Relaxed structures: Na2La2SbCl5

In Na2La2SbCl5 at 1 GPa, every La atom was replaced by Sc, Y or Lu. Each began in the structure of Na2La2SbCl5, and the atoms and the lattice relaxed at 1 GPa within its symmetry.

Na2La2SbCl5 (I4/mmm), at 1 GPa, relaxed in optB88-vdW (SIESTA):
{"group": "I4/mmm", "cell": {"a": 6.031, "c": 17.341}, "sites": [["Cl", "2a", 0, 0, 0], ["Cl", "8g", 0, 0.5, 0.1588], ["La", "4c", 0, 0.5, 0], ["Na", "4e", 0, 0, 0.3051], ["Sb", "2b", 0, 0, 0.5]]}

Na2Sc2SbCl5 (I4/mmm), at 1 GPa, relaxed in r2SCAN+D3(BJ) (VASP):
{"group": "I4/mmm", "cell": {"a": 5.481, "c": 16.294}, "sites": [["Cl", "2a", 0, 0, 0], ["Cl", "8g", 0, 0.5, 0.1522], ["Na", "4e", 0, 0, 0.298], ["Sb", "2b", 0, 0, 0.5], ["Sc", "4c", 0, 0.5, 0]]}

Na2Sc2SbCl5 (I4/mmm), at 1 GPa, relaxed in rev-vdW-DF2 (VASP):
{"group": "I4/mmm", "cell": {"a": 5.47, "c": 16.301}, "sites": [["Cl", "2a", 0, 0, 0], ["Cl", "8g", 0, 0.5, 0.1525], ["Na", "4e", 0, 0, 0.2903], ["Sb", "2b", 0, 0, 0.5], ["Sc", "4c", 0, 0.5, 0]]}

Na2Sc2SbCl5 (I4/mmm), at 1 GPa, relaxed in optB88-vdW (SIESTA):
{"group": "I4/mmm", "cell": {"a": 5.467, "c": 16.185}, "sites": [["Cl", "2a", 0, 0, 0], ["Cl", "8g", 0, 0.5, 0.154], ["Na", "4e", 0, 0, 0.2767], ["Sb", "2b", 0, 0, 0.5], ["Sc", "4c", 0, 0.5, 0]]}

Na2Y2SbCl5 (I4/mmm), at 1 GPa, relaxed in r2SCAN+D3(BJ) (VASP):
{"group": "I4/mmm", "cell": {"a": 5.77, "c": 16.954}, "sites": [["Cl", "2a", 0, 0, 0], ["Cl", "8g", 0, 0.5, 0.1537], ["Na", "4e", 0, 0, 0.3117], ["Sb", "2b", 0, 0, 0.5], ["Y", "4c", 0, 0.5, 0]]}

Na2Y2SbCl5 (I4/mmm), at 1 GPa, relaxed in rev-vdW-DF2 (VASP):
{"group": "I4/mmm", "cell": {"a": 5.757, "c": 16.964}, "sites": [["Cl", "2a", 0, 0, 0], ["Cl", "8g", 0, 0.5, 0.1538], ["Na", "4e", 0, 0, 0.3085], ["Sb", "2b", 0, 0, 0.5], ["Y", "4c", 0, 0.5, 0]]}

Na2Y2SbCl5 (I4/mmm), at 1 GPa, relaxed in optB88-vdW (SIESTA):
{"group": "I4/mmm", "cell": {"a": 5.754, "c": 16.77}, "sites": [["Cl", "2a", 0, 0, 0], ["Cl", "8g", 0, 0.5, 0.156], ["Na", "4e", 0, 0, 0.2988], ["Sb", "2b", 0, 0, 0.5], ["Y", "4c", 0, 0.5, 0]]}

Na2Lu2SbCl5 (I4/mmm), at 1 GPa, relaxed in r2SCAN+D3(BJ) (VASP):
{"group": "I4/mmm", "cell": {"a": 5.669, "c": 16.72}, "sites": [["Cl", "2a", 0, 0, 0], ["Cl", "8g", 0, 0.5, 0.153], ["Lu", "4c", 0, 0.5, 0], ["Na", "4e", 0, 0, 0.309], ["Sb", "2b", 0, 0, 0.5]]}

Na2Lu2SbCl5 (I4/mmm), at 1 GPa, relaxed in rev-vdW-DF2 (VASP):
{"group": "I4/mmm", "cell": {"a": 5.67, "c": 16.748}, "sites": [["Cl", "2a", 0, 0, 0], ["Cl", "8g", 0, 0.5, 0.1531], ["Lu", "4c", 0, 0.5, 0], ["Na", "4e", 0, 0, 0.3067], ["Sb", "2b", 0, 0, 0.5]]}

Na2Lu2SbCl5 (I4/mmm), at 1 GPa, relaxed in optB88-vdW (SIESTA):
{"group": "I4/mmm", "cell": {"a": 5.672, "c": 16.599}, "sites": [["Cl", "2a", 0, 0, 0], ["Cl", "8g", 0, 0.5, 0.1551], ["Lu", "4c", 0, 0.5, 0], ["Na", "4e", 0, 0, 0.2981], ["Sb", "2b", 0, 0, 0.5]]}
